Relaxed structures from a DFT study of an O vacancy in a stack of monoclinic HfO2(001) between TiN(111) electrodes

They can include metastable forms and reference structures, such as a clean host or a free molecule. Learned potentials proposed many of the starting structures, and made any amorphous part.

A periodic cell (Hf72N60O143Ti80, net moment 0.4 μB), relaxed in r2SCAN:
355
Lattice="15.3412 0 0 0 10.3626 0 -0.6477 1.15 25.4566" pbc="T T T"
Ti 14.119 2.773 0.001
Ti 6.439 5.37 0
Ti 4.868 7.963 0.02
Ti 9.418 0.084 0.139
Ti 0.297 0.217 0.08
Ti 6.456 0.169 0.081
Ti 1.756 2.718 0.113
Ti 4.891 2.7 0.062
Ti 7.965 2.783 0.096
Ti 9.424 5.332 0.115
Ti 0.255 5.402 0.101
Ti 1.753 7.936 0.119
Ti 7.913 7.95 0.069
N 1.865 0.998 1.142
N 11.043 1.017 1.136
N 14.09 1.049 1.138
N 3.353 3.595 1.138
N 6.41 3.631 1.142
N 12.561 3.648 1.126
N 1.847 6.182 1.116
N 4.864 6.191 1.127
N 11.035 6.198 1.108
N 14.051 6.237 1.139
N 0.244 8.806 1.149
N 12.541 8.824 1.108
N 4.866 1.004 1.157
N 7.947 1.032 1.228
N 0.273 3.617 1.158
N 9.505 3.596 1.173
N 7.939 6.206 1.179
N 9.486 8.745 1.187
N 3.338 8.772 1.163
N 6.42 8.774 1.175
Ti 3.348 1.842 2.338
Ti 12.571 1.878 2.292
Ti 1.835 4.486 2.335
Ti 4.875 4.461 2.303
Ti 11.044 4.477 2.318
Ti 14.067 4.479 2.312
Ti 3.343 7.026 2.314
Ti 12.551 7.051 2.275
Ti 4.881 9.647 2.339
Ti 1.828 9.655 2.341
Ti 11.034 9.66 2.34
Ti 14.067 9.658 2.307
Ti 0.288 1.88 2.384
Ti 6.433 1.895 2.379
Ti 9.468 1.909 2.378
Ti 7.931 4.48 2.373
Ti 6.423 7.039 2.362
Ti 0.268 7.076 2.368
Ti 9.483 7.079 2.35
Ti 7.951 9.64 2.397
N 12.548 0.171 3.563
N 1.818 2.728 3.597
N 4.879 2.739 3.587
N 7.96 2.755 3.621
N 11.031 2.759 3.586
N 14.076 2.755 3.567
N 0.277 5.329 3.582
N 3.348 5.329 3.581
N 6.41 5.33 3.589
N 9.496 5.333 3.603
N 12.55 5.355 3.56
N 1.81 7.908 3.596
N 4.88 7.913 3.582
N 7.955 7.916 3.612
N 11.025 7.932 3.583
N 14.069 7.938 3.564
N 0.274 10.504 3.585
N 3.342 10.505 3.591
N 6.414 10.515 3.6
N 9.501 10.519 3.61
Ti 4.874 0.995 4.829
Ti 7.951 1.031 4.84
Ti 14.088 1.029 4.806
Ti 0.289 3.615 4.8
Ti 3.337 3.585 4.811
Ti 6.427 3.602 4.828
Ti 12.55 3.616 4.826
Ti 1.803 6.172 4.837
Ti 4.874 6.178 4.819
Ti 7.955 6.215 4.838
Ti 11.02 6.222 4.847
Ti 14.094 6.216 4.807
Ti 0.273 8.8 4.815
Ti 3.332 8.766 4.821
Ti 6.418 8.785 4.831
Ti 12.549 8.788 4.821
Ti 1.795 0.988 4.854
Ti 11.021 1.041 4.851
Ti 9.483 3.619 4.871
Ti 9.479 8.795 4.869
N 0.281 1.846 6.019
N 3.351 1.854 6.029
N 6.419 1.861 6.023
N 9.504 1.878 6.033
N 12.522 1.928 6.041
N 1.824 4.43 6.019
N 4.866 4.49 6.001
N 11.028 4.488 6.037
N 14.097 4.472 5.996
N 0.279 7.027 6.029
N 3.345 7.033 6.024
N 6.414 7.041 6.015
N 9.507 7.062 6.028
N 12.525 7.102 6.034
N 1.82 9.609 6.029
N 14.09 9.647 6.011
N 4.859 9.667 6.002
N 11.027 9.671 6.016
N 7.945 4.472 6.06
N 7.945 9.64 6.059
Ti 1.803 2.711 7.14
Ti 14.115 2.714 7.084
Ti 4.926 2.781 7.078
Ti 6.419 5.294 7.13
Ti 12.629 5.372 7.082
Ti 1.801 7.89 7.135
Ti 4.917 7.946 7.067
Ti 14.067 7.879 7.12
Ti 6.42 10.472 7.113
Ti 12.621 10.538 7.075
Ti 7.947 2.707 7.197
Ti 0.268 5.24 7.152
Ti 3.349 5.298 7.183
Ti 9.486 5.375 7.153
Ti 7.946 7.849 7.181
Ti 11.018 8.02 7.236
Ti 0.268 10.434 7.15
Ti 3.356 10.481 7.186
Ti 9.496 10.527 7.157
Ti 11.02 2.825 7.258
O 13.987 1.079 8.407
O 3.366 3.436 8.396
O 14.088 6.169 8.396
O 3.375 8.602 8.393
O 6.308 3.566 8.457
O 6.302 8.728 8.452
O 7.953 0.878 8.565
O 0.429 3.514 8.556
O 8.029 6.134 8.599
O 0.441 8.69 8.565
O 11.23 2.86 9.264
Hf 4.192 1.776 9.637
Hf 4.219 6.95 9.643
Hf 9.554 1.873 9.688
Hf 9.683 7.179 9.72
Hf 2.133 4.529 9.798
Hf 12.044 9.416 9.775
Hf 2.149 9.692 9.794
Hf 14.976 2.055 9.894
Hf 12.222 4.489 9.852
Hf 7.322 4.577 9.937
Hf 14.934 7.287 9.896
Hf 7.212 9.744 9.947
O 5.61 5.699 10.326
O 5.581 0.541 10.361
O 10.637 5.573 10.421
O 10.698 10.729 10.437
O 0.559 5.618 10.453
O 0.575 10.755 10.458
O 13.767 3.461 10.803
O 8.727 3.334 10.915
O 8.611 8.534 10.887
O 13.66 8.624 10.874
O 3.51 3.319 10.974
O 3.497 8.497 10.981
O 3.132 0.719 11.187
O 8.314 0.763 11.249
O 13.6 0.934 11.248
O 3.15 5.897 11.182
O 13.485 6.036 11.18
O 8.292 5.941 11.298
O 0.964 3.216 11.399
O 0.929 8.37 11.389
O 11.158 8.407 11.443
O 6.301 3.559 11.585
O 6.239 8.735 11.602
O 11.422 3.587 11.799
Hf 4.713 4.774 12.124
Hf 14.904 4.776 12.115
Hf 14.908 9.974 12.138
Hf 9.822 4.794 12.225
Hf 9.8 9.95 12.179
Hf 4.68 9.968 12.152
Hf 2.411 2.217 12.546
Hf 2.398 7.384 12.543
Hf 7.515 7.411 12.543
Hf 12.628 7.382 12.531
Hf 7.534 2.237 12.558
Hf 12.652 2.218 12.557
O 0.876 0.898 13.008
O 11.086 0.933 12.974
O 5.941 0.998 12.956
O 0.861 6.07 13.004
O 5.928 6.176 12.957
O 11.075 6.155 13.015
O 4.01 3.318 13.521
O 14.232 3.283 13.486
O 3.988 8.498 13.532
O 9.102 8.465 13.524
O 14.209 8.45 13.485
O 9.114 3.285 13.551
O 8.683 0.645 13.807
O 13.812 0.627 13.834
O 3.561 0.682 13.787
O 13.778 5.825 13.796
O 3.553 5.865 13.786
O 8.684 5.845 13.852
O 1.589 3.043 14.273
O 6.731 3.002 14.343
O 1.57 8.226 14.264
O 6.723 8.178 14.35
O 11.829 8.199 14.326
O 11.9 2.907 14.453
Hf 10.229 1.745 14.792
Hf -0.006 1.751 14.768
Hf 5.11 1.774 14.769
Hf -0.02 6.934 14.755
Hf 10.224 6.942 14.795
Hf 5.105 6.951 14.772
Hf 2.874 4.381 15.174
Hf 7.998 4.365 15.209
Hf 13.109 4.355 15.203
Hf 7.99 9.542 15.197
Hf 13.11 9.537 15.199
Hf 2.87 9.554 15.179
O 11.458 5.528 15.569
O 1.257 5.593 15.583
O 6.356 5.563 15.577
O 6.359 10.742 15.57
O 11.449 10.687 15.563
O 1.257 10.762 15.586
O 4.437 3.262 16.137
O 14.681 3.254 16.135
O 4.436 8.44 16.142
O 14.678 8.434 16.142
O 9.569 3.253 16.165
O 9.562 8.439 16.166
O 3.991 5.902 16.425
O 9.102 5.904 16.443
O 14.22 5.912 16.426
O 3.991 11.083 16.407
O 9.098 11.083 16.409
O 14.225 11.087 16.437
O 2.082 3.617 16.98
O 7.186 3.597 17
O 2.082 8.789 16.991
O 7.196 8.78 17.013
O 12.37 3.682 17.096
O 12.348 8.828 17.066
Hf 0.448 4.817 17.402
Hf 5.553 4.797 17.402
Hf 10.672 4.807 17.416
Hf 0.443 9.99 17.411
Hf 5.548 9.973 17.395
Hf 10.66 9.972 17.398
Hf 3.314 2.211 17.805
Hf 8.441 2.207 17.816
Hf 13.575 2.21 17.832
Hf 3.313 7.388 17.823
Hf 8.446 7.389 17.84
Hf 13.568 7.392 17.848
O 11.871 1.082 18.126
O 11.864 6.287 18.146
O 1.668 1.041 18.174
O 6.812 0.982 18.22
O 1.677 6.21 18.198
O 6.812 6.173 18.231
O -0.209 3.332 18.765
O 4.88 3.318 18.762
O 10 3.305 18.774
O -0.211 8.511 18.795
O 4.881 8.497 18.768
O 10.001 8.498 18.799
O 9.542 5.842 19.045
O 4.435 11.042 19.024
O 9.519 11.011 19.005
O 4.441 5.863 19.064
O 14.668 5.859 19.056
O 14.667 11.027 19.063
O 2.529 2.955 19.63
O 7.619 2.976 19.606
O 12.851 2.839 19.739
O 2.524 8.127 19.651
O 7.631 8.146 19.654
O 12.829 8.051 19.759
Hf 11.139 1.718 19.993
Hf 6.006 1.759 20.02
Hf 6.023 6.93 20.047
Hf 11.126 6.925 20.034
Hf 0.878 1.781 20.054
Hf 0.869 6.964 20.073
Hf 8.897 4.35 20.441
Hf 3.72 4.381 20.43
Hf 14.013 4.375 20.445
Hf 3.726 9.567 20.414
Hf 8.867 9.584 20.45
Hf 14.018 9.559 20.483
O 12.322 5.479 20.697
O 12.322 10.631 20.728
O 2.102 5.568 20.821
O 2.107 10.739 20.785
O 7.284 5.585 20.952
O 7.241 10.765 20.967
O 10.546 3.294 21.32
O 0.201 3.231 21.412
O 5.291 3.232 21.373
O 5.312 8.423 21.373
O 10.45 8.461 21.407
O 0.188 8.4 21.475
O 4.866 11.06 21.634
O 9.944 11.067 21.552
O 4.91 5.838 21.714
O -0.27 5.859 21.711
O 9.947 5.88 21.662
O -0.265 11.046 21.696
O 8.098 3.465 22.17
O 2.925 3.656 22.233
O 7.992 8.712 22.295
O 2.983 8.872 22.263
O 13.262 3.833 22.368
O 13.27 9.057 22.494
Hf 6.433 4.597 22.625
Hf 1.27 4.756 22.723
Hf 11.526 4.78 22.686
Hf 6.312 9.864 22.665
Hf 11.452 9.933 22.702
Hf 1.316 9.95 22.743
Hf 14.048 2.041 22.864
Hf 4.034 2.149 22.945
Hf 9.678 2.302 22.944
Hf 4.103 7.326 22.933
Hf 14.081 7.257 22.918
Hf 9.395 7.455 22.943
O 12.117 1.472 23.117
O 12.176 6.617 23.183
O 2.27 1.254 23.336
O 2.481 6.272 23.327
O 5.676 3.121 24.069
O 5.725 8.305 24.09
O -0.109 3.073 24.19
O 7.365 5.631 24.153
O 4.543 10.798 24.232
O 7.263 10.788 24.236
O 10.128 10.935 24.239
O 8.729 2.963 24.548
Ti 11.942 1.306 25.255
Ti 2.666 6.414 25.341
Ti 11.932 6.499 25.277
Ti 2.694 1.197 25.36
Ti 10.396 3.897 25.425
Ti 10.351 9.107 25.413
Ti 13.445 9.132 25.414

A periodic cell (Hf72N60O144Ti80, net moment 0.4 μB), relaxed in r2SCAN:
356
Lattice="15.3412 0 0 0 10.3626 0 -0.6477 1.15 25.4566" pbc="T T T"
Ti 4.854 7.963 0.014
Ti 9.406 0.086 0.135
Ti 0.282 0.218 0.077
Ti 6.444 0.168 0.077
Ti 1.739 2.719 0.108
Ti 4.875 2.701 0.058
Ti 7.953 2.781 0.09
Ti 9.413 5.332 0.111
Ti 0.241 5.403 0.097
Ti 1.739 7.937 0.116
Ti 7.898 7.949 0.066
N 1.85 0.999 1.137
N 11.029 1.017 1.13
N 14.074 1.05 1.133
N 3.338 3.596 1.132
N 6.396 3.63 1.135
N 12.547 3.648 1.121
N 1.831 6.181 1.113
N 4.849 6.192 1.122
N 11.021 6.199 1.103
N 14.034 6.237 1.133
N 0.228 8.806 1.143
N 12.527 8.825 1.103
N 4.851 1.004 1.151
N 7.932 1.031 1.223
N 0.257 3.618 1.154
N 9.49 3.596 1.169
N 7.926 6.206 1.174
N 9.472 8.745 1.181
N 3.323 8.773 1.156
N 6.405 8.773 1.171
Ti 3.332 1.841 2.332
Ti 12.555 1.878 2.286
Ti 1.823 4.485 2.331
Ti 4.86 4.462 2.297
Ti 11.029 4.48 2.311
Ti 14.051 4.478 2.308
Ti 3.328 7.027 2.308
Ti 9.468 7.08 2.347
Ti 12.535 7.051 2.27
Ti 4.864 9.647 2.333
Ti 1.813 9.655 2.336
Ti 11.017 9.66 2.338
Ti 14.051 9.658 2.3
Ti 0.272 1.88 2.382
Ti 6.418 1.893 2.375
Ti 9.454 1.907 2.371
Ti 7.915 4.479 2.365
Ti 6.408 7.04 2.359
Ti 0.249 7.076 2.363
Ti 7.936 9.64 2.391
N 12.531 0.172 3.561
N 1.797 2.728 3.594
N 4.858 2.738 3.579
N 7.94 2.755 3.613
N 11.015 2.759 3.58
N 14.06 2.755 3.564
N 0.26 5.329 3.578
N 3.327 5.327 3.575
N 6.392 5.33 3.584
N 9.478 5.335 3.598
N 12.532 5.356 3.557
N 1.794 7.908 3.591
N 4.862 7.912 3.578
N 7.938 7.917 3.609
N 11.009 7.933 3.581
N 14.051 7.939 3.559
N 0.257 10.506 3.581
N 3.324 10.504 3.585
N 6.395 10.512 3.595
N 9.484 10.517 3.606
Ti 1.781 0.992 4.847
Ti 4.853 0.991 4.821
Ti 7.929 1.031 4.828
Ti 11.006 1.046 4.847
Ti 14.07 1.032 4.805
Ti 0.265 3.623 4.803
Ti 3.316 3.583 4.806
Ti 6.402 3.601 4.821
Ti 12.531 3.608 4.82
Ti 1.778 6.175 4.837
Ti 4.846 6.168 4.806
Ti 7.933 6.216 4.83
Ti 11.001 6.225 4.844
Ti 14.075 6.216 4.801
Ti 0.265 8.803 4.801
Ti 3.315 8.762 4.817
Ti 6.401 8.782 4.829
Ti 12.534 8.788 4.819
Ti 9.463 3.614 4.861
Ti 9.462 8.793 4.868
N 0.26 1.845 6.021
N 3.329 1.849 6.023
N 6.397 1.857 6.013
N 9.487 1.886 6.018
N 12.499 1.929 6.037
N 1.804 4.43 6.024
N 4.845 4.486 5.993
N 7.916 4.463 6.047
N 11.009 4.488 6.03
N 14.077 4.47 5.996
N 0.26 7.027 6.019
N 3.33 7.03 6.021
N 6.392 7.035 6.011
N 9.488 7.066 6.021
N 12.501 7.108 6.034
N 1.803 9.609 6.027
N 14.078 9.649 5.997
N 4.841 9.664 5.995
N 11.009 9.669 6.03
N 7.918 9.642 6.05
Ti 1.783 2.704 7.139
Ti 14.082 2.709 7.091
Ti 4.897 2.77 7.063
Ti 0.255 5.244 7.15
Ti 6.401 5.287 7.124
Ti 9.453 5.371 7.128
Ti 12.612 5.364 7.069
Ti 1.781 7.881 7.138
Ti 4.9 7.949 7.064
Ti 14.081 7.89 7.093
Ti 6.398 10.468 7.121
Ti 12.613 10.544 7.072
Ti 9.454 10.554 7.128
Ti 7.927 2.69 7.194
Ti 3.344 5.296 7.175
Ti 7.928 7.864 7.194
Ti 0.252 10.426 7.153
Ti 3.345 10.476 7.179
Ti 11.005 2.833 7.264
Ti 11.005 8.013 7.265
O 13.951 1.06 8.434
O 3.35 3.428 8.387
O 13.949 6.241 8.435
O 3.351 8.607 8.385
O 7.926 0.88 8.549
O 6.264 3.534 8.458
O 7.921 6.065 8.549
O 6.269 8.715 8.458
O 0.429 3.529 8.551
O 0.432 8.71 8.554
O 11.207 2.873 9.291
O 11.207 8.051 9.293
Hf 4.234 1.768 9.636
Hf 4.233 6.949 9.637
Hf 9.523 1.875 9.684
Hf 9.522 7.055 9.685
Hf 2.162 4.516 9.803
Hf 2.162 9.697 9.804
Hf 15.008 2.066 9.865
Hf 7.287 4.515 9.939
Hf 12.242 4.474 9.874
Hf 15.006 7.249 9.865
Hf 7.286 9.697 9.941
Hf 12.239 9.652 9.876
O 5.599 0.489 10.317
O 5.598 5.671 10.318
O 10.641 5.55 10.412
O 10.64 10.729 10.411
O 0.567 5.578 10.457
O 0.567 10.757 10.458
O 13.778 3.402 10.83
O 13.777 8.582 10.834
O 8.74 3.336 10.944
O 8.74 8.516 10.946
O 3.54 3.313 10.971
O 3.539 8.493 10.971
O 3.16 0.713 11.18
O 8.288 0.766 11.237
O 13.496 0.831 11.199
O 3.16 5.894 11.183
O 8.288 5.948 11.24
O 13.495 6.012 11.201
O 0.989 3.201 11.391
O 0.988 8.382 11.394
O 6.308 3.543 11.593
O 6.308 8.725 11.597
O 11.482 3.655 11.859
O 11.481 8.835 11.861
Hf 4.727 4.776 12.13
Hf 14.917 4.773 12.132
Hf 4.724 9.957 12.131
Hf 14.916 9.954 12.133
Hf 9.841 4.806 12.221
Hf 9.838 9.988 12.222
Hf 2.431 2.205 12.542
Hf 2.429 7.385 12.546
Hf 7.565 2.229 12.571
Hf 12.679 2.22 12.564
Hf 7.565 7.41 12.575
Hf 12.678 7.401 12.567
O 5.954 1.001 12.943
O 5.956 6.181 12.947
O 0.881 0.894 12.995
O 11.034 1.08 12.954
O 0.881 6.073 12.999
O 11.036 6.258 12.96
O 4.023 3.314 13.52
O 14.265 3.274 13.494
O 4.022 8.495 13.522
O 14.265 8.456 13.5
O 9.138 3.306 13.57
O 9.139 8.487 13.576
O 13.816 0.623 13.811
O 3.578 0.675 13.778
O 8.684 0.668 13.823
O 13.816 5.805 13.813
O 3.581 5.858 13.784
O 8.687 5.852 13.829
O 1.61 3.029 14.275
O 6.747 3.001 14.348
O 1.609 8.208 14.279
O 6.747 8.18 14.354
O 11.963 2.872 14.497
O 11.963 8.052 14.499
Hf 0.008 1.747 14.762
Hf 5.126 1.771 14.762
Hf 10.25 1.767 14.805
Hf 0.005 6.931 14.766
Hf 10.252 6.948 14.811
Hf 5.127 6.953 14.768
Hf 2.893 4.374 15.174
Hf 8.015 4.37 15.207
Hf 13.138 4.354 15.217
Hf 13.139 9.534 15.218
Hf 2.893 9.555 15.176
Hf 8.017 9.55 15.211
O 11.435 5.456 15.528
O 11.435 10.633 15.519
O 1.274 5.582 15.582
O 6.37 5.563 15.572
O 6.37 10.739 15.566
O 1.269 10.752 15.577
O 14.708 3.247 16.145
O 4.454 3.259 16.134
O 4.455 8.438 16.138
O 9.584 3.26 16.179
O 9.589 8.438 16.191
O 14.71 8.428 16.159
O 4.006 5.901 16.421
O 9.113 5.91 16.435
O 14.237 5.913 16.433
O 4.004 11.083 16.403
O 9.113 11.089 16.415
O 14.241 11.09 16.428
O 2.103 3.62 16.986
O 7.201 3.6 16.998
O 2.108 8.799 17
O 7.214 8.783 17.017
O 12.411 3.715 17.132
O 12.41 8.895 17.132
Hf 0.464 4.814 17.405
Hf 5.566 4.795 17.398
Hf 10.686 4.802 17.413
Hf 0.46 9.987 17.41
Hf 5.561 9.971 17.391
Hf 10.678 9.971 17.402
Hf 3.328 2.208 17.804
Hf 8.453 2.208 17.817
Hf 13.594 2.209 17.834
Hf 3.328 7.385 17.821
Hf 8.462 7.389 17.842
Hf 13.587 7.394 17.852
O 11.861 1.124 18.095
O 11.855 6.325 18.11
O 1.676 1.048 18.169
O 6.821 0.984 18.217
O 1.685 6.216 18.194
O 6.822 6.174 18.227
O -0.193 3.333 18.773
O 4.891 3.317 18.76
O 10.011 3.307 18.778
O -0.192 8.513 18.805
O 4.893 8.496 18.766
O 10.016 8.501 18.808
O 9.552 5.84 19.039
O 4.444 11.039 19.022
O 9.531 11.01 19.004
O 4.451 5.86 19.061
O 14.679 5.857 19.055
O 14.675 11.025 19.056
O 2.543 2.946 19.634
O 7.628 2.975 19.604
O 2.54 8.117 19.657
O 7.643 8.142 19.654
O 12.878 2.813 19.758
O 12.859 8.019 19.785
Hf 11.149 1.72 19.989
Hf 6.015 1.757 20.016
Hf 6.032 6.929 20.042
Hf 11.136 6.926 20.029
Hf 0.886 1.782 20.052
Hf 0.877 6.965 20.072
Hf 8.906 4.35 20.437
Hf 3.728 4.38 20.427
Hf 14.022 4.374 20.443
Hf 3.734 9.566 20.411
Hf 8.878 9.583 20.446
Hf 14.027 9.558 20.48
O 12.311 5.449 20.665
O 12.313 10.603 20.699
O 2.105 5.56 20.814
O 2.109 10.731 20.778
O 7.29 5.582 20.948
O 7.247 10.761 20.961
O 10.55 3.289 21.318
O 0.21 3.228 21.415
O 5.296 3.228 21.37
O 5.317 8.419 21.37
O 10.457 8.456 21.407
O 0.196 8.399 21.481
O 9.948 11.065 21.549
O 4.873 11.057 21.633
O 4.915 5.835 21.711
O -0.268 5.86 21.706
O 9.952 5.878 21.655
O -0.265 11.046 21.689
O 8.102 3.463 22.164
O 2.934 3.661 22.234
O 7.998 8.709 22.292
O 2.991 8.878 22.264
O 13.27 3.841 22.37
O 13.279 9.069 22.503
Hf 6.436 4.591 22.617
Hf 1.274 4.754 22.716
Hf 11.528 4.777 22.679
Hf 1.319 9.948 22.738
Hf 6.319 9.858 22.655
Hf 11.453 9.928 22.697
Hf 14.045 2.041 22.858
Hf 4.034 2.145 22.94
Hf 9.682 2.298 22.942
Hf 4.104 7.323 22.927
Hf 14.085 7.262 22.913
Hf 9.398 7.451 22.939
O 12.11 1.474 23.098
O 12.179 6.617 23.163
O 2.263 1.258 23.326
O 2.476 6.276 23.318
O 5.666 3.122 24.067
O 5.719 8.307 24.087
O -0.121 3.068 24.19
O 7.352 5.629 24.151
O 4.525 10.801 24.235
O 7.252 10.787 24.233
O 10.122 10.933 24.234
O 8.719 2.962 24.54
Ti 11.929 1.305 25.249
Ti 2.651 6.416 25.332
Ti 11.92 6.499 25.269
Ti 2.68 1.198 25.353
Ti 10.384 3.898 25.419
Ti 10.341 9.106 25.409
Ti 13.431 9.132 25.404
Ti 13.457 3.923 25.452
Ti 5.776 6.522 25.453
